Relaxed structures from a DFT study of Se on N's site at the intrinsic stacking fault on (111) in BN (F-43m)

They can include metastable forms and reference structures, such as a clean host or a free molecule. Learned potentials proposed many of the starting structures, and made any amorphous part.

A guest at one site (B132N131Se, charge +1), relaxed in r2SCAN:
264
Lattice="7.6573 -4.4209 0 0 8.8419 0 0 0 22.9619" pbc="T T T"
N 3.829 -2.211 1.538
N 6.382 -2.211 1.539
N 0.001 0 1.538
N 2.553 0 1.538
N 5.106 0 1.538
N 1.277 2.21 1.538
N 3.83 2.21 1.539
N 6.382 2.21 1.538
N 0.001 4.42 1.538
N 2.554 4.42 1.538
N 5.106 4.421 1.538
N 1.277 6.631 1.539
B 5.105 -2.947 2.055
B 1.277 -0.737 2.054
B 3.829 -0.737 2.054
B 6.382 -0.737 2.055
B 0.001 1.473 2.054
B 2.554 1.473 2.054
B 5.106 1.474 2.055
B 1.277 3.683 2.054
B 3.83 3.684 2.055
B 6.383 3.684 2.054
B 0.001 5.894 2.055
B 2.554 5.894 2.055
N 5.105 -2.947 3.618
N 1.277 -0.738 3.617
N 3.829 -0.737 3.616
N 6.381 -0.737 3.618
N 0.001 1.474 3.617
N 2.554 1.474 3.617
N 5.107 1.474 3.618
N 1.277 3.683 3.616
N 3.831 3.684 3.618
N 6.383 3.684 3.616
N 0.001 5.893 3.618
N 2.553 5.893 3.618
B 6.381 -3.684 4.13
B 2.554 -1.475 4.13
B 5.104 -1.473 4.131
B 1.277 0.737 4.13
B 3.831 0.737 4.13
B 6.382 0.737 4.133
B 0 2.948 4.13
B 2.554 2.948 4.13
B 5.108 2.948 4.131
B 1.277 5.155 4.131
B 3.83 5.157 4.133
B 0.001 7.367 4.13
N 6.38 -3.683 5.696
N 5.102 -1.472 5.697
N 7.656 -1.473 5.696
N 1.277 0.737 5.695
N 3.832 0.738 5.696
N 6.382 0.737 5.702
N 2.555 2.948 5.696
N 5.11 2.949 5.697
N 1.277 5.153 5.697
N 3.83 5.157 5.702
N 0.001 7.366 5.696
N 2.553 7.366 5.696
B 3.828 -2.21 6.212
B 6.376 -2.207 6.204
B 2.556 -0.002 6.204
B 5.105 0.001 6.212
B 1.277 2.213 6.204
B 3.836 2.214 6.204
B 6.384 2.21 6.212
B 0 4.419 6.212
B 2.554 4.419 6.212
B 5.107 4.422 6.212
B 7.656 4.419 6.204
B 1.277 6.624 6.204
N 6.37 -2.204 7.768
N 2.557 -0.002 7.769
N 5.104 0.002 7.787
N 1.277 2.214 7.769
N 3.841 2.217 7.768
N 6.385 2.211 7.787
N 0 4.418 7.787
N 2.555 4.418 7.787
N 5.108 4.423 7.787
N 7.655 4.419 7.769
N 1.277 6.618 7.768
N 3.827 6.631 7.787
B 5.101 -2.945 8.296
B 7.637 -2.935 8.256
B 3.829 -0.737 8.297
B 6.377 -0.734 8.296
B 2.575 1.486 8.256
B 5.111 1.476 8.296
B 1.277 3.683 8.297
B 3.835 3.686 8.296
B 6.383 3.684 8.297
B 0.001 5.889 8.296
B 2.553 5.889 8.296
B 1.277 8.08 8.256
N 7.633 -2.933 9.811
N 2.579 1.488 9.811
N 1.277 8.076 9.811
N 5.101 -2.944 9.873
N 3.827 -0.735 9.881
N 6.376 -0.735 9.873
N 5.111 1.477 9.873
N 1.277 3.681 9.881
N 3.836 3.686 9.873
N 6.385 3.685 9.881
N 0.002 5.888 9.873
N 2.552 5.888 9.873
B 1.277 0.737 10.115
B 5.101 -1.471 10.403
B 7.645 -1.462 10.386
B 3.847 0.742 10.386
B 6.382 0.737 10.397
B 5.11 2.95 10.403
B 7.654 2.93 10.386
B 2.566 2.959 10.386
B 1.277 5.152 10.403
B 3.83 5.157 10.397
B 6.365 5.163 10.386
B 2.558 7.351 10.386
N 5.094 -1.467 11.99
N 7.615 -1.428 11.994
Se 1.277 0.737 11.974
N 6.382 0.737 11.986
N 3.891 0.751 11.994
N 7.64 2.887 11.994
N 2.596 2.992 11.994
N 5.118 2.954 11.99
N 1.277 5.144 11.99
N 3.83 5.157 11.986
N 6.321 5.172 11.994
N 2.571 7.308 11.994
B 3.838 -0.742 12.534
B 6.356 -0.705 12.524
B 7.644 1.435 12.524
B 5.147 1.48 12.524
B 1.277 3.694 12.534
B 3.856 3.716 12.524
B 6.374 3.679 12.534
B 2.568 5.855 12.524
B 5.065 5.901 12.524
B 7.432 -2.817 12.614
B 2.78 1.604 12.614
B 1.277 7.844 12.614
N 7.618 -2.924 14.141
N 3.826 -0.735 14.104
N 6.373 -0.728 14.103
N 2.594 1.497 14.141
N 5.118 1.477 14.103
N 7.655 1.461 14.103
N 1.277 3.68 14.104
N 3.839 3.693 14.103
N 6.386 3.686 14.104
N 2.557 5.882 14.103
N 5.094 5.898 14.103
N 1.277 8.058 14.141
B 5.102 -1.472 14.635
B 1.277 0.737 14.644
B 6.382 0.737 14.639
B 5.109 2.949 14.635
B 1.277 5.153 14.635
B 3.83 5.157 14.639
B 7.648 -1.455 14.653
B 3.851 0.736 14.653
B 7.647 2.928 14.653
B 2.564 2.966 14.653
B 6.36 5.157 14.653
B 2.565 7.349 14.653
N 5.106 -1.474 16.188
N 1.277 0.737 16.182
N 3.837 0.734 16.195
N 6.382 0.737 16.191
N 5.106 2.947 16.188
N 7.653 2.942 16.195
N -0.001 2.955 16.195
N 2.555 2.955 16.195
N 1.277 5.158 16.188
N 3.83 5.157 16.191
N 6.375 5.155 16.195
N 2.559 7.363 16.195
B 3.833 -2.213 16.72
B 6.379 -2.209 16.718
B 2.559 -0.003 16.715
B 5.11 -0.002 16.72
B 1.277 2.216 16.715
B 3.832 2.212 16.718
B 6.379 2.208 16.72
B 0.001 4.425 16.72
B 2.554 4.425 16.72
B 5.102 4.419 16.72
B 7.653 4.418 16.715
B 1.277 6.628 16.718
N 3.831 -2.211 18.269
N 6.382 -2.211 18.268
N 0.001 0 18.265
N 2.553 0 18.265
N 5.107 -0.001 18.269
N 1.277 2.21 18.265
N 3.83 2.21 18.268
N 6.381 2.21 18.269
N 0.001 4.422 18.269
N 2.553 4.422 18.269
N 5.105 4.42 18.269
N 1.277 6.631 18.268
B 5.106 -2.948 18.793
B 1.277 -0.737 18.79
B 3.831 -0.738 18.791
B 6.383 -0.737 18.793
B 0.001 1.474 18.79
B 2.554 1.474 18.79
B 5.106 1.473 18.793
B 1.277 3.685 18.791
B 3.829 3.684 18.793
B 6.381 3.683 18.791
B 0.001 5.895 18.793
B 2.554 5.895 18.793
N 5.106 -2.948 20.345
N 1.277 -0.737 20.343
N 3.83 -0.737 20.344
N 6.382 -0.737 20.345
N 0.001 1.473 20.343
N 2.553 1.473 20.343
N 5.106 1.473 20.345
N 1.277 3.684 20.344
N 3.829 3.684 20.345
N 6.382 3.684 20.344
N 0.001 5.895 20.345
N 2.554 5.895 20.345
B 6.382 -3.684 20.866
B 2.553 -1.474 20.866
B 5.106 -1.474 20.866
B 1.277 0.737 20.865
B 3.83 0.737 20.866
B 6.382 0.737 20.866
B 0.001 2.947 20.866
B 2.553 2.947 20.866
B 5.106 2.947 20.866
B 1.277 5.158 20.866
B 3.83 5.157 20.866
B 0.001 7.368 20.866
N 6.382 -3.684 22.422
N 2.553 -1.474 22.422
N 5.106 -1.474 22.422
N 1.277 0.737 22.421
N 3.83 0.737 22.422
N 6.382 0.737 22.422
N 0.001 2.947 22.422
N 2.553 2.947 22.422
N 5.106 2.947 22.422
N 1.277 5.157 22.422
N 3.83 5.157 22.422
N 0.001 7.368 22.422
B 3.83 -2.211 22.941
B 6.382 -2.211 22.941
B 0.001 0 22.941
B 2.553 0 22.941
B 5.106 0 22.941
B 1.277 2.21 22.941
B 3.83 2.21 22.941
B 6.382 2.21 22.941
B 0.001 4.42 22.941
B 2.554 4.42 22.941
B 5.106 4.421 22.941
B 1.277 6.631 22.941

A guest at one site (B132N131Se, charge +1), relaxed in r2SCAN:
264
Lattice="7.6573 -4.4209 0 0 8.8419 0 0 0 22.9619" pbc="T T T"
N 3.829 -2.211 1.544
N 6.382 -2.211 1.544
N 0.001 -0.001 1.544
N 2.553 0 1.544
N 5.105 -0.001 1.544
N 1.277 2.21 1.544
N 3.829 2.21 1.544
N 6.382 2.21 1.544
N 0.001 4.42 1.544
N 2.553 4.42 1.544
N 5.105 4.42 1.544
N 1.277 6.631 1.544
B 5.105 -2.948 2.063
B 1.277 -0.737 2.063
B 3.829 -0.737 2.063
B 6.382 -0.737 2.063
B 0.001 1.473 2.063
B 2.553 1.473 2.063
B 5.105 1.473 2.063
B 1.277 3.683 2.063
B 3.829 3.683 2.063
B 6.382 3.684 2.063
B 0.001 5.894 2.063
B 2.553 5.894 2.063
N 5.105 -2.948 3.622
N 1.277 -0.737 3.622
N 3.829 -0.737 3.622
N 6.381 -0.737 3.622
N 0.001 1.473 3.622
N 2.553 1.473 3.623
N 5.105 1.473 3.622
N 1.277 3.683 3.622
N 3.829 3.683 3.622
N 6.382 3.684 3.622
N 0.001 5.894 3.622
N 2.553 5.894 3.622
B 6.382 -3.685 4.138
B 2.553 -1.475 4.138
B 5.105 -1.474 4.138
B 1.277 0.736 4.139
B 3.829 0.736 4.139
B 6.382 0.736 4.138
B 0 2.947 4.138
B 2.553 2.947 4.139
B 5.106 2.947 4.138
B 1.277 5.157 4.138
B 3.829 5.157 4.138
B 0.001 7.368 4.138
N 6.382 -3.684 5.701
N 5.105 -1.474 5.701
N 1.277 0.736 5.702
N 3.829 0.736 5.702
N 6.381 0.737 5.701
N 0 2.947 5.701
N 2.553 2.947 5.702
N 5.106 2.947 5.701
N 1.277 5.157 5.701
N 3.83 5.157 5.701
N 0.001 7.368 5.701
N 2.553 7.367 5.701
B 6.381 -2.21 6.215
B 0 -0.001 6.215
B 2.553 -0.002 6.214
B 5.106 -0.001 6.215
B 1.276 2.21 6.214
B 3.83 2.21 6.214
B 6.383 2.211 6.215
B -0.001 4.421 6.215
B 2.553 4.421 6.215
B 5.107 4.421 6.215
B 1.277 6.629 6.215
B 3.829 6.629 6.215
N 6.38 -2.21 7.782
N 2.553 -0.003 7.78
N 5.106 -0.001 7.782
N 7.656 0.001 7.782
N 1.275 2.211 7.78
N 3.831 2.211 7.78
N 6.384 2.211 7.782
N 2.553 4.421 7.782
N 5.108 4.421 7.782
N 1.277 6.628 7.782
N 3.829 6.628 7.782
N 0 8.841 7.782
B 5.105 -2.948 8.295
B 7.653 -2.946 8.29
B 3.83 -0.742 8.29
B 6.382 -0.737 8.296
B 2.553 1.473 8.286
B 5.11 1.475 8.29
B 1.273 3.686 8.29
B 3.833 3.686 8.29
B 6.382 3.684 8.296
B 0.001 5.894 8.295
B 2.553 5.894 8.296
B 1.276 8.1 8.29
N 2.553 1.473 9.849
N 5.105 -2.948 9.868
N 7.65 -2.947 9.857
N 3.832 -0.745 9.857
N 6.383 -0.738 9.87
N 5.114 1.474 9.857
N 1.272 3.69 9.857
N 3.834 3.69 9.857
N 6.38 3.682 9.87
N 0.001 5.894 9.868
N 2.553 5.896 9.87
N 1.274 8.097 9.857
B 1.255 0.723 10.346
B 3.851 0.723 10.346
B 2.553 2.972 10.346
B 2.553 -1.474 10.383
B 5.11 -1.478 10.385
B 6.387 0.734 10.385
B 0.001 2.946 10.383
B 5.105 2.946 10.383
B 7.654 2.943 10.385
B 1.276 5.163 10.385
B 3.83 5.163 10.385
B 6.377 5.155 10.385
N 1.251 0.721 11.914
N 3.855 0.721 11.914
N 2.553 2.976 11.914
N 2.553 -1.472 11.981
N 5.11 -1.478 11.974
N 6.387 0.734 11.974
N 0.003 2.945 11.981
N 5.103 2.945 11.981
N 7.653 2.943 11.974
N 1.276 5.163 11.974
N 3.83 5.163 11.974
N 6.376 5.155 11.974
B 2.553 1.473 12.219
B 7.641 -2.953 12.49
B 5.105 -2.948 12.502
B 3.842 -0.75 12.49
B 6.386 -0.74 12.505
B 5.123 1.468 12.49
B 1.273 3.701 12.49
B 3.833 3.701 12.49
B 6.378 3.681 12.505
B 0.001 5.894 12.502
B 2.553 5.898 12.505
B 1.264 8.092 12.49
N 7.597 -2.963 14.096
N 5.105 -2.948 14.091
N 3.872 -0.783 14.096
N 6.393 -0.744 14.091
Se 2.553 1.473 14.081
N 5.166 1.458 14.096
N 1.259 3.744 14.096
N 3.847 3.744 14.096
N 6.37 3.677 14.091
N 0.001 5.894 14.091
N 2.553 5.907 14.091
N 1.233 8.059 14.096
B 5.133 -1.505 14.623
B 7.649 -1.469 14.629
B 6.422 0.727 14.623
B 7.63 2.916 14.623
B 5.114 2.951 14.629
B 6.341 5.148 14.623
B 1.264 5.196 14.623
B 3.842 5.196 14.623
B 2.553 7.358 14.629
B 1.051 0.606 14.713
B 4.055 0.606 14.713
B 2.553 3.207 14.713
N 2.553 -1.473 16.185
N 5.117 -1.481 16.191
N 1.237 0.713 16.229
N 3.869 0.713 16.229
N 6.393 0.73 16.191
N 0.002 2.946 16.185
N 5.104 2.946 16.185
N 7.647 2.94 16.191
N 2.553 2.993 16.229
N 1.276 5.17 16.191
N 3.83 5.17 16.191
N 6.37 5.151 16.191
B 3.835 -2.208 16.718
B 6.382 -2.218 16.718
B 2.553 -0.018 16.728
B 5.134 -0.017 16.749
B 1.262 2.218 16.728
B 3.844 2.218 16.728
B 6.382 2.203 16.718
B 0.006 4.424 16.718
B 5.1 4.424 16.718
B 7.629 4.404 16.749
B 2.553 4.453 16.749
B 1.271 6.634 16.718
N 3.83 -2.208 18.272
N 6.384 -2.214 18.272
N 2.553 -0.002 18.273
N 5.117 -0.008 18.286
N 1.275 2.211 18.273
N 3.831 2.211 18.273
N 6.379 2.207 18.272
N 0.004 4.419 18.272
N 2.553 4.434 18.286
N 5.102 4.42 18.272
N 7.646 4.413 18.286
N 1.276 6.634 18.272
B 5.105 -2.948 18.798
B 7.654 -2.95 18.802
B 3.833 -0.74 18.802
B 6.388 -0.741 18.805
B 2.553 1.473 18.797
B 5.109 1.471 18.802
B 1.277 3.688 18.802
B 3.829 3.688 18.802
B 6.375 3.68 18.805
B 0.001 5.894 18.798
B 2.553 5.902 18.805
B 1.273 8.102 18.802
N 5.105 -2.948 20.35
N 2.553 1.473 20.348
N 0.001 5.894 20.35
N 1.276 -0.737 20.352
N 3.83 -0.737 20.352
N 6.385 -0.739 20.354
N 0 1.473 20.352
N 5.106 1.473 20.352
N 1.277 3.684 20.352
N 3.829 3.684 20.352
N 6.378 3.681 20.354
N 2.553 5.898 20.354
B 2.553 -1.473 20.877
B 5.106 -1.475 20.875
B 1.277 0.736 20.874
B 3.829 0.736 20.874
B 6.383 0.736 20.875
B 0.002 2.946 20.877
B 2.553 2.947 20.874
B 5.104 2.946 20.877
B 1.277 5.158 20.875
B 3.829 5.158 20.875
B 6.381 5.157 20.875
B 0 7.367 20.875
N 6.381 -3.685 22.428
N 2.553 -1.473 22.429
N 5.106 -1.474 22.428
N 1.277 0.736 22.428
N 3.829 0.736 22.428
N 6.382 0.736 22.428
N 0.001 2.946 22.429
N 2.553 2.946 22.428
N 5.105 2.946 22.429
N 1.277 5.157 22.428
N 3.829 5.157 22.428
N 0 7.367 22.428
B 3.829 -2.211 22.95
B 6.382 -2.211 22.95
B 0.001 -0.001 22.949
B 2.553 0 22.95
B 5.105 -0.001 22.949
B 1.277 2.21 22.95
B 3.829 2.21 22.95
B 6.382 2.21 22.95
B 0.001 4.42 22.95
B 2.553 4.42 22.949
B 5.105 4.42 22.95
B 1.277 6.631 22.95

A guest at one site (B132N131Se, charge +1), relaxed in r2SCAN:
264
Lattice="7.6573 -4.4209 0 0 8.8419 0 0 0 22.9619" pbc="T T T"
N 3.829 -2.211 1.533
N 6.381 -2.21 1.533
N 0.001 0 1.532
N 2.553 0 1.533
N 5.105 0 1.532
N 1.276 2.211 1.533
N 3.829 2.211 1.533
N 6.382 2.211 1.533
N 0 4.421 1.533
N 2.553 4.42 1.532
N 5.106 4.421 1.533
N 1.277 6.63 1.533
B 5.105 -2.947 2.048
B 1.277 -0.738 2.046
B 3.829 -0.738 2.046
B 6.38 -0.736 2.046
B 0 1.474 2.046
B 2.553 1.474 2.046
B 5.106 1.474 2.046
B 1.276 3.685 2.046
B 3.83 3.685 2.046
B 6.383 3.685 2.046
B 0 5.895 2.048
B 2.553 5.892 2.046
N 5.105 -2.947 3.617
N 7.656 -2.946 3.612
N 3.829 -0.739 3.612
N 6.378 -0.735 3.612
N 2.553 1.474 3.612
N 5.107 1.475 3.612
N 1.275 3.685 3.612
N 3.831 3.685 3.612
N 6.385 3.686 3.612
N 0 5.895 3.617
N 2.553 5.891 3.612
N 1.277 8.103 3.612
B 6.382 -3.683 4.127
B 5.104 -1.474 4.127
B 7.652 -1.47 4.12
B 1.274 0.735 4.12
B 3.831 0.735 4.12
B 6.381 0.738 4.127
B 2.553 2.95 4.12
B 5.111 2.951 4.12
B 1.276 5.157 4.127
B 3.83 5.157 4.127
B 0.002 7.368 4.127
B 2.553 7.361 4.12
N 6.382 -3.683 5.701
N 5.104 -1.474 5.701
N 7.647 -1.467 5.684
N 1.272 0.734 5.687
N 3.833 0.734 5.687
N 6.381 0.738 5.701
N 2.553 2.952 5.687
N 5.116 2.954 5.684
N 1.275 5.157 5.701
N 3.83 5.157 5.701
N 0.002 7.368 5.701
N 2.553 7.355 5.684
B 6.378 -2.209 6.212
B 2.553 -0.025 6.174
B 5.108 -0.001 6.211
B 7.655 0.002 6.212
B 1.255 2.223 6.174
B 3.851 2.223 6.174
B 6.385 2.212 6.212
B 2.553 4.424 6.211
B 5.108 4.423 6.212
B 7.655 4.42 6.211
B 1.276 6.628 6.212
B 3.83 6.628 6.212
N 2.553 -0.03 7.731
N 1.251 2.225 7.731
N 3.855 2.225 7.731
N 6.379 -2.211 7.79
N 5.11 -0.003 7.792
N 6.384 2.21 7.79
N -0.001 4.423 7.79
N 2.553 4.426 7.792
N 5.106 4.423 7.79
N 7.653 4.418 7.792
N 1.275 6.629 7.79
N 3.83 6.629 7.79
B 2.553 1.474 8.029
B 7.639 -2.955 8.299
B 5.105 -2.947 8.31
B 3.845 -0.749 8.299
B 6.388 -0.74 8.315
B 5.124 1.466 8.299
B 1.274 3.704 8.299
B 3.832 3.704 8.299
B 6.375 3.681 8.315
B 0 5.895 8.31
B 2.553 5.902 8.315
B 1.26 8.093 8.299
N 7.597 -2.958 9.894
N 5.105 -2.947 9.885
N 3.868 -0.785 9.894
N 6.392 -0.743 9.89
Se 2.553 1.474 9.877
N 5.166 1.463 9.894
N 1.255 3.742 9.894
N 3.851 3.742 9.894
N 6.371 3.678 9.89
N 0 5.895 9.885
N 2.553 5.907 9.89
N 1.237 8.057 9.894
B 5.13 -1.506 10.42
B 7.647 -1.468 10.433
B 6.422 0.731 10.42
B 7.633 2.915 10.42
B 5.116 2.953 10.433
B 1.261 5.195 10.42
B 3.844 5.195 10.42
B 6.341 5.152 10.42
B 2.553 7.356 10.433
B 1.051 0.607 10.51
B 4.055 0.607 10.51
B 2.553 3.208 10.51
N 2.553 -1.47 12.003
N 5.114 -1.482 12
N 1.235 0.713 12.038
N 3.87 0.713 12.038
N 6.393 0.734 12
N 0.004 2.945 12.003
N 5.102 2.945 12.003
N 7.649 2.939 12
N 2.553 2.995 12.038
N 1.273 5.17 12
N 3.832 5.17 12
N 6.37 5.154 12
B 5.105 -2.947 12.54
B 6.385 -0.739 12.537
B 2.553 1.474 12.546
B 6.378 3.682 12.537
B 0 5.895 12.54
B 2.553 5.898 12.537
B 7.636 -2.947 12.556
B 3.839 -0.756 12.556
B 5.127 1.474 12.556
B 1.265 3.703 12.556
B 3.84 3.703 12.556
B 1.266 8.086 12.556
N 5.105 -2.947 14.104
N 7.651 -2.945 14.11
N 3.83 -0.744 14.11
N 6.381 -0.736 14.103
N 2.553 1.474 14.096
N 5.112 1.476 14.11
N 1.271 3.689 14.11
N 3.834 3.689 14.11
N 6.382 3.684 14.103
N 0 5.895 14.104
N 2.553 5.894 14.103
N 1.275 8.098 14.11
B 5.107 -1.476 14.636
B 7.653 -1.471 14.637
B 1.272 0.734 14.633
B 3.833 0.734 14.633
B 6.385 0.736 14.636
B 5.109 2.95 14.637
B 7.656 2.945 14.636
B 2.553 2.952 14.633
B 1.275 5.161 14.636
B 3.83 5.161 14.636
B 6.378 5.157 14.636
B 2.553 7.363 14.637
N 5.106 -1.474 16.185
N 1.277 0.737 16.181
N 3.829 0.737 16.181
N 6.382 0.736 16.185
N -0.001 2.948 16.185
N 2.553 2.947 16.181
N 5.106 2.948 16.185
N 7.657 2.947 16.185
N 1.277 5.159 16.185
N 3.829 5.159 16.185
N 6.38 5.157 16.185
N 2.553 7.367 16.185
B 3.829 -2.211 16.709
B 6.381 -2.211 16.709
B 2.553 -0.001 16.707
B 5.106 -0.001 16.707
B 1.276 2.211 16.707
B 3.829 2.211 16.707
B 6.382 2.21 16.709
B 0 4.421 16.709
B 2.553 4.422 16.707
B 5.105 4.421 16.709
B 1.276 6.631 16.709
B -0.001 8.841 16.707
N 3.829 -2.21 18.262
N 6.381 -2.211 18.262
N 0 0 18.26
N 2.553 0 18.26
N 5.105 0 18.26
N 1.277 2.21 18.26
N 3.829 2.21 18.26
N 6.381 2.21 18.262
N 0 4.421 18.262
N 2.553 4.421 18.26
N 5.105 4.421 18.262
N 1.276 6.631 18.262
B 5.105 -2.947 18.783
B 1.277 -0.737 18.782
B 3.829 -0.737 18.782
B 6.381 -0.737 18.782
B 0 1.474 18.782
B 2.553 1.474 18.781
B 5.105 1.474 18.782
B 1.277 3.684 18.782
B 3.829 3.684 18.782
B 6.381 3.684 18.782
B 0 5.895 18.783
B 2.553 5.895 18.782
N 5.105 -2.947 20.339
N 1.277 -0.737 20.338
N 3.829 -0.737 20.338
N 6.381 -0.737 20.338
N 0 1.474 20.338
N 2.553 1.474 20.338
N 5.105 1.474 20.338
N 1.277 3.684 20.338
N 3.829 3.684 20.338
N 6.382 3.684 20.338
N 0 5.895 20.339
N 2.553 5.894 20.338
B 6.382 -3.684 20.857
B 2.553 -1.474 20.857
B 5.105 -1.474 20.857
B 1.277 0.737 20.857
B 3.829 0.737 20.857
B 6.381 0.737 20.857
B 0 2.947 20.857
B 2.553 2.947 20.857
B 5.105 2.947 20.857
B 1.277 5.158 20.857
B 3.829 5.158 20.857
B 0 7.368 20.857
N 6.382 -3.684 22.416
N 2.553 -1.474 22.416
N 5.105 -1.474 22.416
N 1.277 0.737 22.416
N 3.829 0.737 22.416
N 6.381 0.737 22.416
N 0 2.947 22.416
N 2.553 2.947 22.416
N 5.105 2.947 22.416
N 1.276 5.157 22.416
N 3.829 5.157 22.416
N 0.001 7.368 22.416
B 3.829 -2.211 22.933
B 6.381 -2.21 22.933
B 0.001 0 22.932
B 2.553 0 22.932
B 5.105 0 22.932
B 1.276 2.21 22.932
B 3.829 2.21 22.932
B 6.382 2.211 22.932
B 0 4.421 22.933
B 2.553 4.42 22.932
B 5.106 4.421 22.932
B 1.277 6.631 22.933
